Relaxed surfaces of Mg2HgTe3 (Pnnm)

Miller indices refer to the conventional cell with roughly a = 23.8 Å, b = 7.5 Å, c = 4.6 Å. A slab's termination, or an adsorbate's site, needn't be the most stable one. Unless it was free, the lattice is the bulk crystal's, which may come from another functional.

A (001) slab (12 Hg, 24 Mg and 36 Te atoms), relaxed in r2SCAN+rVV10:
72
Lattice="7.4804 0 0 0 23.7959 0 0 0 25.8653" pbc="T T F"
Te 2.175 10.436 6.909
Te 5.305 13.36 6.909
Te 2.107 2.534 6.969
Te 5.951 5.575 6.988
Te 1.529 18.221 6.988
Te 5.373 21.262 6.969
Mg 4.823 10.746 7.616
Mg 2.657 13.05 7.616
Hg 4.642 3.269 7.667
Hg 2.839 20.527 7.667
Mg 0.978 4.875 7.792
Mg 6.502 18.921 7.792
Hg 1.418 9.384 9.35
Hg 6.063 14.412 9.35
Mg 1.356 1.374 9.359
Te 5.996 1.438 9.398
Mg 5.083 6.623 9.397
Mg 2.397 17.172 9.397
Te 1.484 22.358 9.398
Mg 6.124 22.422 9.359
Te 2.276 6.603 9.509
Te 5.205 17.193 9.509
Te 6.003 9.266 9.564
Te 1.478 14.53 9.564
Te 2.193 2.659 11.696
Hg 5.031 2.71 11.728
Te 6.031 5.377 11.723
Te 1.45 18.418 11.723
Hg 2.449 21.085 11.728
Te 5.287 21.137 11.696
Mg 1.349 5.329 11.815
Te 2.204 10.51 11.811
Te 5.276 13.286 11.811
Mg 6.131 18.467 11.815
Mg 5.018 10.492 11.868
Mg 2.463 13.304 11.868
Mg 1.277 1.406 13.998
Mg 6.203 22.39 13.998
Te 5.945 1.388 14.054
Te 2.29 6.52 14.142
Mg 5.09 6.569 14.05
Hg 1.291 9.188 14.137
Hg 6.189 14.608 14.137
Mg 2.391 17.227 14.05
Te 5.19 17.275 14.142
Te 1.536 22.407 14.054
Te 5.933 9.239 14.169
Te 1.547 14.557 14.169
Te 2.262 2.632 16.302
Te 5.218 21.163 16.302
Te 6.016 5.295 16.356
Te 1.464 18.501 16.356
Hg 5.158 2.514 16.515
Mg 1.343 5.275 16.468
Te 2.256 10.46 16.467
Mg 5.096 10.524 16.507
Mg 2.384 13.272 16.507
Te 5.224 13.336 16.467
Mg 6.137 18.521 16.468
Hg 2.322 21.282 16.515
Mg 4.718 7.023 18.073
Mg 2.762 16.773 18.073
Mg 1.083 1.152 18.25
Hg 0.901 8.629 18.198
Hg 6.579 15.167 18.198
Mg 6.397 22.644 18.25
Te 2.211 6.323 18.878
Te 5.847 9.364 18.897
Te 1.633 14.432 18.897
Te 5.269 17.473 18.878
Te 5.916 1.462 18.957
Te 1.565 22.334 18.957

A (001) slab (20 Hg, 40 Mg and 60 Te atoms), relaxed in r2SCAN+rVV10 with the first 48 atoms held:
120
Lattice="7.4804 0 0 0 23.7959 0 0 0 35.1016" pbc="T T F"
Te 5.856 1.333 14.087
Mg 1.182 1.435 14.087
Te 2.139 6.564 14.087
Mg 4.929 6.574 14.087
Hg 1.171 9.238 14.087
Te 5.821 9.215 14.087
Te 1.66 14.58 14.087
Hg 6.309 14.558 14.087
Mg 2.551 17.222 14.087
Te 5.342 17.232 14.087
Mg 6.298 22.361 14.087
Te 1.625 22.463 14.087
Te 2.08 2.682 16.396
Hg 4.912 2.66 16.396
Mg 1.189 5.324 16.396
Te 5.879 5.334 16.396
Mg 4.922 10.463 16.396
Te 2.115 10.565 16.396
Te 5.365 13.231 16.396
Mg 2.558 13.333 16.396
Te 1.602 18.462 16.396
Mg 6.292 18.472 16.396
Hg 2.569 21.136 16.396
Te 5.4 21.113 16.396
Te 5.856 1.333 18.705
Mg 1.182 1.435 18.705
Te 2.139 6.564 18.705
Mg 4.929 6.574 18.705
Hg 1.171 9.238 18.705
Te 5.821 9.215 18.705
Te 1.66 14.58 18.705
Hg 6.309 14.558 18.705
Mg 2.551 17.222 18.705
Te 5.342 17.232 18.705
Mg 6.298 22.361 18.705
Te 1.625 22.463 18.705
Te 2.08 2.682 21.014
Hg 4.912 2.66 21.014
Mg 1.189 5.324 21.014
Te 5.879 5.334 21.014
Mg 4.922 10.463 21.014
Te 2.115 10.565 21.014
Te 5.365 13.231 21.014
Mg 2.558 13.333 21.014
Te 1.602 18.462 21.014
Mg 6.292 18.472 21.014
Hg 2.569 21.136 21.014
Te 5.4 21.113 21.014
Te 2.136 10.473 6.881
Te 5.344 13.323 6.881
Te 2.038 2.507 6.993
Te 5.871 5.533 7
Te 1.61 18.263 7
Te 5.442 21.289 6.993
Mg 4.794 10.718 7.58
Mg 2.687 13.078 7.58
Hg 4.58 3.215 7.682
Hg 2.9 20.58 7.682
Mg 0.912 4.861 7.778
Mg 6.568 18.935 7.778
Hg 1.354 9.394 9.303
Hg 6.126 14.401 9.303
Mg 1.304 1.392 9.411
Te 5.941 1.412 9.425
Mg 5.002 6.569 9.418
Mg 2.478 17.227 9.418
Te 1.539 22.384 9.425
Mg 6.177 22.404 9.411
Te 2.191 6.603 9.493
Te 5.946 9.213 9.521
Te 1.535 14.583 9.521
Te 5.289 17.193 9.493
Hg 4.958 2.649 11.758
Te 2.114 2.663 11.761
Mg 1.226 5.32 11.782
Te 5.907 5.344 11.772
Te 2.133 10.543 11.763
Mg 4.943 10.478 11.789
Mg 2.537 13.318 11.789
Te 5.347 13.253 11.763
Te 1.573 18.452 11.772
Mg 6.254 18.476 11.782
Hg 2.522 21.147 11.758
Te 5.367 21.133 11.761
Mg 1.203 1.42 23.312
Te 5.873 1.355 23.338
Te 2.167 6.554 23.329
Mg 4.966 6.578 23.32
Hg 1.218 9.249 23.343
Te 5.854 9.235 23.34
Hg 6.262 14.547 23.343
Te 1.627 14.561 23.34
Mg 2.514 17.218 23.32
Te 5.313 17.242 23.329
Te 1.607 22.441 23.338
Mg 6.277 22.376 23.312
Te 2.205 2.685 25.581
Te 5.932 5.295 25.609
Te 1.549 18.501 25.609
Te 5.275 21.111 25.581
Mg 1.262 5.329 25.684
Te 2.201 10.486 25.676
Mg 5.044 10.506 25.691
Mg 2.437 13.29 25.691
Te 5.279 13.31 25.676
Mg 6.218 18.467 25.684
Hg 5.095 2.504 25.799
Hg 2.386 21.292 25.799
Mg 4.652 7.037 27.323
Mg 2.828 16.758 27.323
Hg 0.84 8.682 27.42
Hg 6.64 15.113 27.42
Mg 1.053 1.18 27.522
Mg 6.427 22.616 27.522
Te 2.13 6.365 28.102
Te 5.778 9.391 28.109
Te 1.702 14.405 28.109
Te 5.35 17.431 28.102
Te 5.877 1.425 28.221
Te 1.604 22.371 28.221
